Relaxed structures: P63mc ZnO(10-10) on Immm Na2PtO2(011)

2 cells of ZnO(10-10) on 2 of Na2PtO2(011), with [1-210] along [100]; the film is strained by −0.1% and −3.0% in the plane and +1.9% along its normal. The learned potential PET-MAD placed the film on the substrate, for up to three pairs of terminations. DFT then relaxed up to 6 Å on each side of the interface, with the rest of the substrate held and the rest of the film rigid, and the same atoms of each slab alone.

The interface (20 Na, 52 O, 10 Pt and 32 Zn atoms), relaxed in r2SCAN+rVV10:
114
Lattice="3.1359 0 0 0 10.3944 0 0 0 56" pbc="T T F"
Na 1.568 0.014 7.349
Na 0 5.211 7.349
O 3.134 1.511 7.971
O 1.566 6.708 7.971
Pt 1.565 2.682 8.574
Pt 3.133 7.879 8.574
O 3.132 3.868 9.16
O 1.564 9.065 9.16
Na 3.129 0.236 9.922
Na 1.561 5.433 9.922
Na 3.134 3.204 11.346
Na 1.566 8.401 11.346
O 1.568 4.754 12.089
O 0 9.951 12.089
Pt 1.568 0.749 12.668
Pt 0 5.946 12.668
O 0 1.94 13.246
O 1.568 7.137 13.246
Na 1.568 3.474 13.991
Na 0 8.671 13.991
Na 0 1.238 15.428
Na 1.568 6.435 15.428
O 1.568 2.772 16.172
O 0 7.969 16.172
Pt 0 3.964 16.751
Pt 1.568 9.161 16.751
O 1.568 5.155 17.329
O 0 10.353 17.329
Na 1.568 1.492 18.074
Na 0 6.689 18.074
Na 1.568 4.454 19.511
Na 0 9.651 19.511
O 1.568 0.79 20.256
O 0 5.987 20.256
Pt 0 1.982 20.834
Pt 1.568 7.179 20.834
O 1.565 3.162 21.421
O 0.003 8.36 21.421
Na 3.122 4.718 22.136
Na 1.579 9.916 22.135
Na 1.525 2.454 23.611
Na 0.012 7.653 23.61
O 2.933 4.117 24.303
O 1.734 9.313 24.303
Pt 0.177 0.066 24.945
Pt 1.353 5.263 24.945
O 1.765 1.171 25.709
O 2.901 6.369 25.709
Na 0.306 2.86 26.209
Na 1.225 8.055 26.205
Zn 2.165 0.512 27.674
Zn 2.485 5.708 27.673
O 2.248 3.802 27.805
O 2.399 9.002 27.809
O 0.61 1.26 28.631
O 0.903 6.455 28.63
Zn 0.696 3.241 28.824
Zn 0.814 8.438 28.823
Zn 0.707 0.681 30.522
Zn 0.801 5.879 30.522
O 0.733 3.92 30.634
O 0.775 9.117 30.634
O 2.278 1.306 31.541
O 2.366 6.503 31.541
Zn 2.302 3.271 31.586
Zn 2.342 8.468 31.586
Zn 2.321 0.706 33.419
O 2.322 3.929 33.413
Zn 2.321 5.903 33.419
O 2.322 9.127 33.413
O 0.754 1.33 34.416
Zn 0.754 3.304 34.41
O 0.754 6.528 34.416
Zn 0.754 8.501 34.41
Zn 0.753 0.706 36.271
O 0.754 3.929 36.265
Zn 0.753 5.903 36.271
O 0.754 9.127 36.265
O 2.322 1.33 37.269
Zn 2.321 3.304 37.263
O 2.322 6.528 37.269
Zn 2.321 8.501 37.263
Zn 2.321 0.706 39.124
O 2.322 3.929 39.118
Zn 2.321 5.903 39.124
O 2.322 9.127 39.118
O 0.754 1.33 40.122
Zn 0.754 3.304 40.115
O 0.754 6.528 40.122
Zn 0.754 8.501 40.115
Zn 0.753 0.706 41.977
O 0.754 3.929 41.971
Zn 0.753 5.903 41.977
O 0.754 9.127 41.971
O 2.322 1.33 42.974
Zn 2.321 3.304 42.968
O 2.322 6.528 42.974
Zn 2.321 8.501 42.968
Zn 2.322 0.722 44.847
O 2.321 3.946 44.807
Zn 2.322 5.919 44.847
O 2.321 9.143 44.807
O 0.754 1.331 45.84
Zn 0.752 3.284 45.751
O 0.754 6.528 45.84
Zn 0.752 8.481 45.751
O 0.752 3.937 47.637
O 0.752 9.134 47.637
Zn 0.753 0.692 47.777
Zn 0.753 5.889 47.777
Zn 2.319 3.096 48.318
Zn 2.319 8.293 48.318
O 2.321 1.3 48.664
O 2.321 6.497 48.664

The strained slab of P63mc ZnO(10-10) alone (32 O and 32 Zn atoms), relaxed in r2SCAN+rVV10:
64
Lattice="3.1359 0 0 0 10.3944 0 0 0 34.56" pbc="T T F"
O 2.316 3.92 6.807
O 2.317 9.118 6.806
Zn 2.312 0.52 7.157
Zn 2.312 5.716 7.158
Zn 0.749 3.312 7.695
Zn 0.75 8.509 7.695
O 0.744 1.36 7.84
O 0.744 6.557 7.84
O 0.75 3.948 9.634
O 0.75 9.146 9.634
Zn 0.748 0.703 9.725
Zn 0.747 5.901 9.725
Zn 2.318 3.337 10.628
Zn 2.318 8.535 10.628
O 2.316 1.365 10.668
O 2.316 6.562 10.668
Zn 2.318 0.721 12.508
O 2.319 3.944 12.502
Zn 2.318 5.918 12.508
O 2.319 9.141 12.502
O 0.751 1.345 13.506
Zn 0.751 3.318 13.499
O 0.751 6.542 13.506
Zn 0.751 8.516 13.499
Zn 0.75 0.721 15.361
O 0.751 3.944 15.355
Zn 0.75 5.918 15.361
O 0.751 9.141 15.355
O 2.319 1.345 16.358
Zn 2.319 3.318 16.352
O 2.319 6.542 16.358
Zn 2.319 8.516 16.352
Zn 2.318 0.721 18.213
O 2.319 3.944 18.207
Zn 2.318 5.918 18.213
O 2.319 9.141 18.207
O 0.751 1.345 19.211
Zn 0.751 3.318 19.204
O 0.751 6.542 19.211
Zn 0.751 8.516 19.204
Zn 0.75 0.721 21.066
O 0.751 3.944 21.06
Zn 0.75 5.918 21.066
O 0.751 9.141 21.06
O 2.319 1.345 22.064
Zn 2.319 3.318 22.057
O 2.319 6.542 22.064
Zn 2.319 8.516 22.057
Zn 2.319 0.736 23.936
O 2.318 3.96 23.897
Zn 2.319 5.933 23.936
O 2.318 9.157 23.897
Zn 0.749 3.299 24.84
Zn 0.749 8.496 24.84
O 0.751 1.345 24.929
O 0.751 6.543 24.929
O 0.749 3.952 26.726
O 0.749 9.149 26.726
Zn 0.75 0.707 26.866
Zn 0.75 5.904 26.866
Zn 2.316 3.111 27.407
Zn 2.316 8.308 27.407
O 2.318 1.314 27.754
O 2.318 6.511 27.754
